Relaxed structures from a DFT study of interstitial H in amorphous In-Zn oxide (In:Zn = 5:1)

They can include metastable forms and reference structures, such as a clean host or a free molecule. Learned potentials proposed many of the starting structures, and made any amorphous part.

A periodic cell (HIn60O102Zn12, charge +1), relaxed in HSE06:
175
Lattice="13.2382 0 0 0 13.2382 0 0 0 13.2382" pbc="T T T"
In 9.231 4.8 0.019
In 10.026 10.295 0.02
O 3.643 11.69 0.029
O 7.452 2.005 0.159
In 13.106 12.194 0.245
In 11.189 1.671 0.333
Zn 7.174 8.278 0.407
Zn 7.94 0.012 0.6
In 5.437 1.859 0.6
O 5.946 6.721 0.582
O 12.345 8.501 0.557
O 2.049 8.285 0.716
In 2.321 10.263 0.666
In 5.459 11.064 0.914
O 10.418 6.211 0.961
In 3.956 7.491 1.018
O 5.963 13.093 1.047
O 11.32 11.442 1.104
O 10.324 3.375 1.157
O 1.468 3.312 1.446
In 3.525 4.196 1.37
In 0.561 7.134 1.435
O 9.505 0.697 1.59
O 12.507 0.714 1.666
In 1.635 1.258 1.657
O 4.231 9.597 1.704
O 7.923 4.673 1.804
O 2.529 5.909 1.751
O 3.782 2.136 1.891
O 13.014 5.29 1.931
O 0.791 10.996 1.854
O 10.004 9.36 2.107
In 8.435 2.61 2.232
Zn 9.628 7.432 2.183
In 12.135 9.751 2.248
O 7.735 7.918 2.286
O 7.142 11.268 2.298
In 11.113 4.716 2.595
In 6.571 6.072 2.592
In 10.989 12.841 2.751
O 6.529 1.911 2.853
O 4.816 7.317 3.037
O 4.729 4.63 3.193
In 6.166 13.014 3.248
In 8.245 9.835 3.296
O 1.626 0.263 3.401
In 1.139 4.454 3.367
O 12.909 8.053 3.397
O 10.18 6.254 3.74
O 12.162 11.328 3.731
In 4.576 2.635 3.831
O 9.758 3.443 3.793
In 4.54 9.321 3.806
In 1.101 11.454 3.911
O 2.445 9.725 4.042
O 12.493 3.849 4.104
O 4.901 11.346 4.256
O 10.298 0.592 4.409
O 4.625 0.696 4.508
O 2.376 3.114 4.544
O 9.523 11.015 4.505
In 3.98 6.143 4.559
O 1.857 6.238 4.576
Zn 11.558 7.177 4.744
O 6.709 9.378 4.663
O 6.935 5.889 4.792
In 11.242 2.362 4.936
In 1.173 8.371 4.865
In 8.91 4.986 4.986
H 12.664 5.008 5.129
O 7.157 13.024 5.118
In 1.465 1.218 5.281
Zn 3.692 12.4 5.395
In 11.312 10.409 5.494
O 4.449 7.993 5.61
O 0.174 10.056 5.648
Zn 6.635 7.691 5.677
O 1.828 12.303 5.701
In 9.131 12.675 5.682
O 12.741 1.207 5.806
O 12.687 5.78 5.784
O 5.086 3.022 5.929
O 10.795 8.475 5.88
In 6.278 11.072 5.905
O 7.974 3.344 5.962
In 5.83 1.057 6.273
Zn 6.409 4.419 6.282
O 3.687 5.437 6.611
O 9.863 5.572 6.713
In 1.55 5.898 6.733
O 2.808 1.395 6.945
In 3.213 3.389 6.895
O 10.919 2.903 6.973
O 1.554 7.943 6.986
O 4.958 12.473 6.96
O 7.808 7.948 7.134
O 8.013 11.327 7.115
O 11.469 11.678 7.175
O 1.164 3.998 7.344
In 0.742 11.235 7.268
O 9.579 0.61 7.382
In 11.684 4.801 7.412
In 3.609 8.772 7.387
In 9.82 7.508 7.503
O 5.459 9.87 7.544
In 11.8 0.677 7.642
In 8.839 2.604 7.634
O 6.942 1.295 7.984
O 6.505 5.137 8.026
O 2.611 10.551 8.159
O 0.437 13.071 8.168
O 11.812 6.848 8.271
In 7.495 9.579 8.328
In 8.082 12.821 8.664
In 2.282 0.578 8.768
In 4.671 5.657 8.755
O 9.691 9.257 8.81
In 0.224 7.92 8.87
O 13.134 10.044 8.904
In 4.669 11.405 8.86
O 4.044 7.589 8.99
O 3.504 3.938 9.082
In 11.165 10.713 9.117
O 1.403 6.171 9.306
O 12.266 4.318 9.391
O 8.953 3.455 9.535
In 1.222 4.078 9.487
O 9.305 6.598 9.587
O 6.719 11.437 9.59
O 4.188 0.091 9.689
Zn 5.826 1.188 9.665
O 11.636 1.291 9.685
In 7.704 5.316 9.726
O 9.706 12 9.671
O 1.566 2.078 10.053
Zn 11.21 5.97 10.069
O 7.112 8.833 10.256
In 1.859 10.42 10.332
O 7.783 0.633 10.526
O 5.884 2.924 10.463
O 5.851 6.146 10.525
O 3.991 10.199 10.497
O 1.666 12.562 10.469
In 10.974 3.135 10.578
In 5.058 8.302 10.728
In 9.646 8.358 10.723
O 1.09 8.5 10.714
In 0.083 0.939 11.007
In 3.921 3.271 11.14
O 11.579 7.598 11.079
In 9.86 13.22 11.238
In 1.982 6.692 11.349
In 7.768 2.555 11.361
O 11.012 10.153 11.356
In 7.369 10.617 11.385
O 2.128 4.434 11.557
O 10.746 4.908 11.736
O 7.756 4.671 11.842
O 9.823 1.958 11.922
Zn 12.734 9.174 11.916
In 3.138 13.049 11.854
O 3.804 7.3 12.085
O 4.106 1.52 12.238
O 12.616 2.683 12.205
O 11.8 13.21 12.153
O 0.851 10.672 12.32
Zn 5.955 5.44 12.351
O 8.729 8.854 12.528
O 8.655 11.862 12.559
O 0.357 6.183 12.658
O 6.124 9.717 12.749
Zn 11.63 6.647 12.762
O 1.37 0.427 13.014
O 4.815 3.987 13.038
In 0.52 4.177 13.031

A periodic cell (HIn60O102Zn12, charge -1), relaxed in r2SCAN:
175
Lattice="13.2382 0 0 0 13.2382 0 0 0 13.2382" pbc="T T T"
In 9.978 10.235 0.014
O 3.649 11.688 0.01
O 7.391 1.998 0.181
In 13.026 12.227 0.172
In 11.111 1.66 0.279
Zn 7.25 8.244 0.399
O 2.047 8.353 0.523
O 12.386 8.511 0.526
O 5.983 6.756 0.556
Zn 7.856 13.185 0.645
In 5.369 1.93 0.682
In 2.264 10.335 0.675
O 10.51 6.196 0.965
In 4.002 7.581 0.975
In 5.435 11.059 0.993
O 10.302 3.387 1.077
O 11.233 11.448 1.07
O 5.881 13.119 1.101
O 1.332 3.437 1.248
In 3.334 4.252 1.399
In 0.68 7.151 1.494
O 9.433 0.705 1.551
O 12.409 0.701 1.62
O 2.617 6.102 1.639
In 1.32 1.432 1.663
O 7.924 4.693 1.726
O 0.685 11.133 1.749
O 4.148 9.642 1.834
O 3.657 2.215 1.926
O 10.045 9.309 2.116
In 8.4 2.64 2.179
Zn 9.69 7.376 2.234
In 12.155 9.769 2.22
O 7.255 11.317 2.233
O 7.784 7.888 2.301
In 11.189 4.624 2.547
O 13.038 5.589 2.462
In 6.576 6.057 2.571
In 10.854 12.802 2.712
O 6.472 1.963 2.851
O 4.859 7.338 3.027
O 4.709 4.649 3.19
In 8.277 9.814 3.267
In 6.189 13.05 3.278
O 1.533 0.399 3.38
O 13.066 8.233 3.429
H 1.885 10.089 3.51
O 12.532 3.258 3.623
O 9.749 3.408 3.731
O 10.291 6.204 3.737
O 12.078 11.362 3.713
In 4.525 2.655 3.834
In 4.731 9.242 3.925
In 0.941 11.655 3.862
In 0.81 4.641 4.018
O 5.013 11.364 4.134
O 10.175 0.541 4.386
O 4.556 0.696 4.515
O 9.508 10.958 4.523
In 4.052 6.11 4.598
O 1.988 6.484 4.642
Zn 11.823 7.076 4.642
O 2.313 3.227 4.71
O 7.06 5.813 4.724
O 6.792 9.362 4.702
In 11.228 2.249 4.845
In 1.356 8.637 4.893
In 9.011 4.96 4.963
O 7.168 13.038 5.164
In 1.469 1.259 5.303
O 3.185 9.588 5.347
Zn 3.688 12.224 5.295
In 11.31 10.34 5.484
O 12.881 5.646 5.599
O 12.722 1.06 5.75
Zn 6.81 7.568 5.712
O 0.17 10.189 5.68
O 1.845 12.366 5.669
O 4.888 7.607 5.77
O 10.928 8.355 5.783
In 9.175 12.6 5.767
O 5.062 3.067 5.913
O 7.989 3.315 5.906
In 6.311 11.082 5.908
Zn 6.446 4.414 6.213
In 5.736 1.055 6.284
O 3.588 5.444 6.7
O 9.968 5.438 6.733
In 1.502 6.036 6.797
O 10.978 2.813 6.91
In 3.156 3.422 6.894
O 4.906 12.424 6.912
O 2.821 1.416 6.976
O 7.971 7.899 7.127
O 1.511 8.065 7.082
O 8.029 11.316 7.146
O 11.229 11.731 7.106
In 3.715 8.76 7.212
O 1.055 4.056 7.341
In 11.902 4.701 7.254
In 0.847 11.268 7.293
O 9.504 0.637 7.438
In 9.974 7.426 7.447
O 5.549 9.854 7.549
In 11.752 0.681 7.596
In 8.858 2.649 7.595
O 6.852 1.331 7.992
O 6.514 5.142 7.962
O 11.923 6.775 8.199
O 0.388 13.084 8.206
In 7.585 9.542 8.302
O 2.634 10.659 8.277
In 4.656 5.691 8.673
O 9.78 9.205 8.748
In 7.998 12.867 8.664
In 2.288 0.584 8.784
In 4.649 11.399 8.841
O 4.051 7.645 8.924
In 0.219 7.985 8.889
O 13.092 10.114 8.888
O 3.492 3.945 9.086
In 11.122 10.767 9.085
O 12.259 4.265 9.346
O 1.398 6.209 9.347
O 8.923 3.447 9.519
In 1.225 4.109 9.471
O 11.508 1.222 9.649
O 9.358 6.563 9.557
O 6.653 11.478 9.568
O 4.182 0.111 9.695
Zn 5.763 1.242 9.674
In 7.71 5.318 9.681
O 9.533 11.885 9.717
O 1.514 2.095 10.038
Zn 11.273 5.942 10.002
O 7.214 8.871 10.275
O 5.884 2.999 10.433
In 1.927 10.45 10.364
In 10.916 3.127 10.514
O 5.864 6.17 10.472
O 1.659 12.602 10.488
O 7.698 0.639 10.556
O 4.075 10.2 10.553
In 5.09 8.293 10.662
In 9.66 8.34 10.69
O 1.103 8.548 10.73
In 0.016 0.883 10.898
O 11.652 7.591 11.004
In 3.938 3.34 11.156
In 9.771 13.209 11.212
O 10.986 10.138 11.348
In 7.715 2.575 11.397
In 1.978 6.753 11.41
In 7.277 10.707 11.36
O 2.13 4.484 11.504
O 10.79 4.917 11.699
O 7.736 4.709 11.823
O 9.753 1.963 11.887
Zn 12.739 9.219 11.893
In 3.083 13.131 11.925
O 3.874 7.271 12.047
O 12.523 2.612 12.079
O 11.716 13.189 12.087
O 4.147 1.564 12.228
Zn 5.912 5.478 12.329
O 0.826 10.725 12.266
O 8.845 8.635 12.594
O 8.605 11.842 12.576
O 0.345 6.159 12.748
In 0.46 4.12 12.774
Zn 11.66 6.757 12.763
O 6.19 9.731 12.827
O 1.292 0.5 13.001
O 4.754 4.056 13.083
In 9.256 4.877 13.204

A periodic cell (HIn60O102Zn12, charge -1), relaxed in HSE06:
175
Lattice="13.2382 0 0 0 13.2382 0 0 0 13.2382" pbc="T T T"
In 9.96 10.269 0.009
O 3.622 11.7 0.024
In 13.001 12.202 0.131
O 7.372 1.996 0.16
In 11.094 1.675 0.265
Zn 7.208 8.268 0.412
In 5.357 1.911 0.617
O 5.962 6.756 0.56
O 2.054 8.374 0.644
O 12.417 8.476 0.551
Zn 7.845 13.2 0.643
In 2.255 10.348 0.703
O 10.478 6.189 0.957
In 3.995 7.586 0.982
In 5.407 11.094 1.016
O 10.293 3.39 1.089
O 11.228 11.452 1.064
O 5.876 13.132 1.131
O 1.395 3.382 1.231
In 3.377 4.232 1.429
O 9.436 0.71 1.539
In 0.697 7.12 1.514
O 12.368 0.712 1.607
O 2.643 6.07 1.604
In 1.204 1.411 1.673
O 7.903 4.689 1.711
O 0.662 11.154 1.728
O 4.158 9.664 1.853
O 3.784 2.25 1.958
O 10.038 9.318 2.077
In 8.415 2.65 2.183
Zn 9.691 7.379 2.238
In 12.16 9.761 2.201
O 7.251 11.329 2.245
O 7.787 7.899 2.289
O 13.054 5.551 2.454
In 11.184 4.626 2.554
In 6.581 6.068 2.576
In 10.857 12.807 2.701
O 6.577 1.93 2.918
O 4.863 7.35 3.029
O 4.744 4.667 3.227
In 8.277 9.829 3.257
In 6.231 13.04 3.301
O 1.497 0.408 3.378
O 13.059 8.232 3.437
H 1.892 10.12 3.494
O 12.5 3.256 3.626
O 9.741 3.422 3.74
O 10.302 6.205 3.732
O 12.081 11.35 3.689
In 4.687 2.66 3.822
In 0.941 11.653 3.849
In 4.74 9.258 3.915
In 0.782 4.619 4.047
O 5.026 11.369 4.162
O 10.2 0.519 4.387
O 4.618 0.712 4.52
O 9.511 10.937 4.525
In 4.047 6.132 4.593
O 1.986 6.473 4.63
O 2.259 3.226 4.738
O 7.098 5.821 4.716
Zn 11.807 7.078 4.673
O 6.794 9.374 4.689
In 11.207 2.249 4.854
In 1.343 8.629 4.884
In 9.025 4.965 4.98
O 7.203 13.013 5.184
In 1.45 1.26 5.303
O 3.179 9.52 5.315
Zn 3.713 12.28 5.303
In 11.329 10.34 5.457
O 12.881 5.647 5.614
O 1.857 12.367 5.639
Zn 6.83 7.577 5.699
O 0.183 10.195 5.67
O 12.714 1.099 5.773
O 4.909 7.585 5.782
O 10.945 8.376 5.813
In 9.211 12.573 5.784
O 5.085 3.047 5.924
O 8.016 3.343 5.948
In 6.325 11.083 5.917
Zn 6.46 4.416 6.239
In 5.785 1.04 6.29
O 3.594 5.418 6.678
O 9.993 5.501 6.713
In 1.524 6.024 6.771
O 10.963 2.856 6.893
In 3.15 3.406 6.855
O 4.932 12.43 6.922
O 2.776 1.419 6.983
O 7.984 7.937 7.121
O 1.511 8.041 7.065
O 11.186 11.732 7.053
In 3.729 8.747 7.187
O 8.027 11.305 7.169
O 1.063 4.078 7.345
In 11.889 4.729 7.265
In 0.888 11.254 7.271
O 9.528 0.642 7.43
In 9.969 7.462 7.464
O 5.534 9.866 7.545
In 11.766 0.684 7.601
In 8.875 2.633 7.613
O 6.881 1.298 7.998
O 6.521 5.165 7.98
O 11.902 6.813 8.228
O 0.395 13.048 8.175
In 7.549 9.533 8.324
O 2.638 10.646 8.275
In 4.649 5.662 8.658
In 8.031 12.843 8.677
In 2.27 0.579 8.789
O 9.746 9.231 8.795
O 13.07 10.099 8.837
O 4.032 7.609 8.88
In 0.241 7.987 8.856
In 4.67 11.393 8.853
In 11.127 10.769 9.022
O 3.493 3.931 9.068
O 12.253 4.291 9.34
O 1.379 6.205 9.358
O 8.921 3.467 9.514
In 1.225 4.105 9.45
O 11.585 1.299 9.617
O 9.337 6.596 9.588
O 6.695 11.454 9.61
O 4.168 0.089 9.669
Zn 5.768 1.203 9.665
In 7.699 5.347 9.699
O 9.655 11.981 9.678
O 1.502 2.094 10.027
Zn 11.261 5.95 10.012
O 7.066 8.827 10.243
O 5.87 2.945 10.45
In 1.932 10.449 10.361
O 7.728 0.644 10.542
In 10.919 3.139 10.507
O 5.811 6.122 10.478
O 4.054 10.191 10.533
O 1.638 12.606 10.495
In 5.017 8.259 10.622
In 9.726 8.355 10.713
O 1.095 8.551 10.705
In 0.007 0.917 10.912
In 3.934 3.331 11.135
O 11.65 7.568 11.059
In 9.732 13.196 11.257
In 7.718 2.575 11.374
In 1.953 6.737 11.38
O 10.995 10.125 11.382
In 7.261 10.592 11.396
O 2.132 4.472 11.468
O 10.761 4.904 11.696
O 7.734 4.701 11.819
O 9.757 1.967 11.87
Zn 12.748 9.197 11.91
In 3.029 13.126 11.948
O 3.808 7.318 12.045
O 12.528 2.634 12.105
O 11.702 13.209 12.078
O 4.089 1.554 12.214
Zn 5.91 5.458 12.343
O 0.842 10.71 12.266
O 8.719 8.801 12.489
O 8.575 11.841 12.56
In 0.529 4.093 12.78
O 0.374 6.127 12.761
Zn 11.689 6.704 12.792
O 6.139 9.755 12.884
O 1.246 0.49 13.012
O 4.735 4.038 13.058
In 9.246 4.857 13.203

A periodic cell (HIn60O102Zn12, charge -1), relaxed in r2SCAN:
175
Lattice="13.2382 0 0 0 13.2382 0 0 0 13.2382" pbc="T T T"
O 1.118 0.512 0.032
O 7.406 2.221 0.139
In 11.015 1.575 0.292
Zn 7.288 8.174 0.33
O 12.057 8.662 0.341
In 12.979 12.164 0.324
In 5.596 1.399 0.554
O 6 6.694 0.586
O 1.943 8.197 0.6
In 5.256 11.084 0.745
Zn 7.998 12.629 0.747
In 2.189 10.178 0.758
O 10.583 6.126 1.005
In 4.008 7.483 0.984
O 10.226 3.316 1.075
O 11.194 11.331 1.092
O 1.608 3.212 1.239
O 9.338 0.544 1.496
In 3.568 4.062 1.481
O 2.704 5.92 1.649
In 0.777 6.895 1.634
O 12.17 0.578 1.739
O 4.116 9.645 1.691
O 4.484 13.001 1.766
O 7.99 4.707 1.883
O 0.731 11 1.919
In 0.732 1.558 2.075
In 8.36 2.555 2.086
Zn 9.648 7.321 2.205
O 10.02 9.241 2.186
In 12.151 9.674 2.231
O 7.068 11.423 2.156
O 7.756 7.896 2.289
H 3.654 13.15 2.252
In 11.132 4.583 2.514
O 13.083 5.279 2.451
O 6.46 1.652 2.588
In 6.56 6.084 2.625
In 10.663 12.571 2.781
O 4.824 7.419 3.046
In 8.205 9.834 3.184
O 13.012 8.046 3.343
O 4.891 4.74 3.372
In 6.048 12.95 3.363
O 1.608 0.321 3.465
O 12.781 2.886 3.531
O 10.243 6.151 3.722
O 12.141 11.275 3.719
O 9.841 3.377 3.754
In 4.524 9.383 3.82
In 4.329 2.728 3.857
O 2.432 9.77 4.007
In 1.062 11.485 3.984
In 0.794 4.517 4.161
O 10.169 0.553 4.349
O 9.514 11.092 4.274
O 4.857 11.39 4.379
O 4.609 0.817 4.597
In 4.046 6.222 4.646
O 6.731 9.472 4.619
O 1.953 6.351 4.702
Zn 11.7 7.01 4.689
In 11.277 2.186 4.85
O 2.302 3.143 4.818
O 7.007 5.966 4.843
In 8.93 4.926 4.904
In 1.213 8.403 4.914
O 7.226 13.058 5.124
In 1.409 1.176 5.428
In 11.301 10.315 5.416
O 12.818 5.607 5.577
Zn 3.733 12.545 5.564
Zn 6.649 7.779 5.661
O 4.533 8.067 5.656
O 10.767 8.366 5.686
O 0.183 10.097 5.665
O 7.853 3.269 5.837
O 1.884 12.274 5.788
In 9.252 12.599 5.763
O 12.681 1.027 5.895
O 5.039 3.123 5.93
In 6.334 11.144 5.938
In 6.033 1.251 6.21
Zn 6.39 4.527 6.215
O 9.804 5.453 6.718
O 10.966 2.945 6.823
O 3.703 5.513 6.75
In 3.192 3.422 6.971
In 1.599 6.071 6.983
O 1.662 8.13 7.02
O 11.115 11.714 6.957
O 5.089 12.638 6.983
O 2.711 1.419 7.088
O 7.777 7.98 7.149
O 8.088 11.368 7.122
O 9.553 0.769 7.339
In 11.809 4.797 7.259
O 1.125 4.087 7.376
In 9.809 7.459 7.392
In 0.88 11.116 7.364
In 8.909 2.787 7.53
In 3.684 8.819 7.48
O 5.502 9.952 7.535
In 11.732 0.589 7.734
O 6.972 1.44 8.039
O 6.537 5.037 8.044
O 11.828 6.825 8.078
O 0.375 12.918 8.268
In 7.536 9.643 8.361
O 2.706 10.626 8.358
O 9.693 9.243 8.672
O 12.966 9.968 8.737
In 8.155 12.967 8.655
In 4.724 5.677 8.796
In 4.729 11.548 8.82
In 2.207 0.56 8.901
In 11.091 10.729 8.994
O 3.499 3.973 9.135
O 4.181 7.637 9.058
In 0.044 7.942 9.088
O 1.375 6.273 9.286
O 12.246 4.371 9.351
Zn 5.683 1.317 9.504
O 8.97 3.449 9.512
In 1.172 4.122 9.516
O 9.329 6.614 9.497
O 6.79 11.53 9.463
O 10.027 12.371 9.463
O 11.849 1.479 9.627
O 4.166 0.179 9.682
In 7.763 5.295 9.724
Zn 11.177 5.967 9.971
O 1.628 2.129 10.225
O 7.34 9.03 10.373
O 5.829 2.877 10.548
O 5.967 6.214 10.54
O 4.373 10.247 10.486
O 7.822 0.497 10.614
In 10.968 3.161 10.571
In 9.524 8.389 10.642
O 1.682 12.613 10.644
O 1.227 8.645 10.748
In 2.26 10.497 10.694
In 5.28 8.313 10.802
O 11.779 7.609 10.855
In 0.041 0.948 11.093
In 3.847 3.29 11.206
O 10.896 10.095 11.182
In 7.763 2.487 11.341
In 9.772 13.024 11.355
O 2.045 4.58 11.473
In 1.97 6.807 11.498
In 6.981 11.055 11.451
O 10.725 4.99 11.687
O 9.804 1.893 11.827
O 7.765 4.654 11.814
Zn 12.722 9.294 11.779
O 3.851 7.437 12.079
O 12.518 2.671 12.246
In 2.88 13.23 12.249
O 11.73 13.162 12.158
Zn 5.979 5.404 12.356
O 0.752 10.697 12.379
O 3.964 1.639 12.549
O 8.793 11.498 12.525
Zn 11.646 6.78 12.707
O 9.027 8.189 12.673
O 6.19 9.602 12.772
O 3.436 11.349 12.815
In 0.585 4.101 12.938
O 4.595 4.229 12.938
O 0.311 6.151 12.855
O 6.274 12.635 12.964
In 9.229 4.894 13.232
In 10.146 9.889 13.227

A periodic cell (HIn60O102Zn12, charge -1), relaxed in HSE06:
175
Lattice="13.2382 0 0 0 13.2382 0 0 0 13.2382" pbc="T T T"
O 7.341 2.257 0.036
O 1.124 0.474 0.088
In 11.036 1.587 0.275
Zn 7.245 8.173 0.344
O 12.009 8.717 0.331
In 12.987 12.15 0.331
In 5.602 1.32 0.496
O 5.998 6.649 0.618
In 5.242 11.061 0.732
Zn 8.011 12.589 0.749
O 1.946 8.136 0.779
In 2.185 10.118 0.772
O 10.519 6.166 0.957
In 4.005 7.417 1.025
O 10.221 3.322 1.079
O 11.204 11.358 1.101
O 1.54 3.176 1.156
O 9.352 0.555 1.447
In 3.539 3.905 1.416
O 12.174 0.637 1.747
O 2.769 5.806 1.716
O 4.129 9.63 1.693
O 4.478 12.982 1.74
In 0.857 6.735 1.757
In 8.319 2.528 1.921
O 8.016 4.673 1.885
O 0.734 10.972 1.916
In 0.785 1.519 2.082
O 7.066 11.417 2.143
Zn 9.607 7.387 2.177
O 10.007 9.292 2.178
In 12.161 9.666 2.227
H 3.656 13.135 2.23
O 7.722 7.928 2.292
O 6.541 1.535 2.462
In 11.03 4.719 2.475
O 13.043 5.149 2.549
In 6.58 6.069 2.678
In 10.695 12.608 2.777
O 4.821 7.419 3.06
In 8.2 9.865 3.187
O 13.018 8.016 3.329
In 6.032 12.942 3.346
O 1.674 0.277 3.448
O 5.051 4.776 3.617
O 10.207 6.258 3.702
O 12.151 11.271 3.706
O 10.088 3.484 3.849
In 4.521 9.388 3.815
O 13.159 2.606 3.87
In 4.308 2.808 3.86
O 2.435 9.77 4.017
In 1.076 11.476 3.985
O 10.188 0.575 4.341
In 0.794 4.491 4.282
O 9.521 11.115 4.268
O 4.839 11.406 4.363
O 4.635 0.871 4.54
O 6.731 9.512 4.615
In 4.028 6.245 4.665
O 1.943 6.362 4.691
Zn 11.684 7.03 4.71
O 7.135 6.02 4.849
In 11.337 2.167 4.92
O 2.401 3.223 4.872
In 9.009 4.954 4.938
In 1.212 8.408 4.903
O 7.212 13.057 5.104
In 1.302 1.251 5.346
In 11.308 10.337 5.405
Zn 3.69 12.61 5.506
O 12.809 5.637 5.608
Zn 6.692 7.802 5.642
O 4.553 8.082 5.655
O 10.79 8.403 5.72
O 0.183 10.094 5.657
In 9.231 12.616 5.733
O 7.918 3.323 5.828
O 1.845 12.3 5.783
In 6.302 11.166 5.931
O 12.637 0.945 6.007
O 5.066 3.096 6.004
In 6.008 1.226 6.193
Zn 6.416 4.533 6.173
O 9.838 5.539 6.728
O 10.951 3.003 6.837
O 3.698 5.525 6.769
O 5.049 12.645 6.943
In 3.196 3.419 6.963
In 1.632 6.105 7.019
O 1.704 8.143 6.979
O 11.085 11.672 6.971
O 2.58 1.452 7.051
O 8.058 11.393 7.113
O 7.79 8.03 7.152
O 9.556 0.755 7.321
In 11.792 4.839 7.278
O 1.134 4.134 7.363
In 9.811 7.511 7.41
In 0.888 11.099 7.353
In 8.922 2.765 7.513
In 3.697 8.825 7.473
O 5.491 9.98 7.533
In 11.701 0.477 7.793
O 6.987 1.408 7.997
O 6.538 5.072 8.026
O 11.804 6.849 8.131
In 7.513 9.67 8.356
O 2.7 10.618 8.351
O 0.349 12.833 8.356
In 8.171 12.954 8.646
O 9.661 9.258 8.707
O 12.964 9.937 8.73
In 4.728 5.68 8.778
In 4.712 11.557 8.806
In 2.168 0.558 8.863
O 4.184 7.637 9.043
In 11.095 10.697 8.998
O 3.495 3.983 9.133
In 0.016 7.933 9.145
O 1.363 6.291 9.284
Zn 5.646 1.343 9.406
O 12.239 4.373 9.351
O 10.075 12.376 9.444
O 8.953 3.453 9.488
In 1.154 4.123 9.481
O 9.304 6.633 9.541
O 6.771 11.553 9.474
O 4.136 0.2 9.567
O 11.826 1.459 9.627
In 7.742 5.316 9.707
Zn 11.149 5.97 10
O 1.593 2.127 10.185
O 7.3 9.045 10.356
O 5.815 2.851 10.509
In 10.962 3.145 10.542
O 5.943 6.224 10.538
O 4.339 10.251 10.47
O 7.889 0.501 10.58
In 9.476 8.406 10.659
In 2.248 10.5 10.692
O 1.703 12.629 10.671
In 5.237 8.317 10.8
O 1.233 8.634 10.781
O 11.8 7.59 10.892
In 0.034 0.923 11.052
In 3.834 3.267 11.16
O 10.887 10.079 11.169
In 7.762 2.486 11.261
In 9.799 13.042 11.331
O 1.985 4.586 11.426
In 6.992 11.036 11.443
In 1.965 6.784 11.502
O 10.739 4.942 11.684
O 9.808 1.902 11.828
O 7.756 4.658 11.785
Zn 12.71 9.313 11.779
O 3.809 7.472 12.113
O 12.513 2.636 12.207
O 11.75 13.155 12.155
In 2.852 13.202 12.307
Zn 5.956 5.387 12.353
O 0.766 10.684 12.39
O 3.965 1.606 12.508
O 8.807 11.515 12.49
O 8.988 8.26 12.676
Zn 11.693 6.831 12.75
O 6.174 9.603 12.752
O 3.413 11.324 12.842
In 0.549 4.076 12.869
O 4.484 4.274 12.853
O 6.277 12.595 12.947
O 0.329 6.127 12.95
In 9.233 4.872 13.178
In 10.149 9.923 13.225
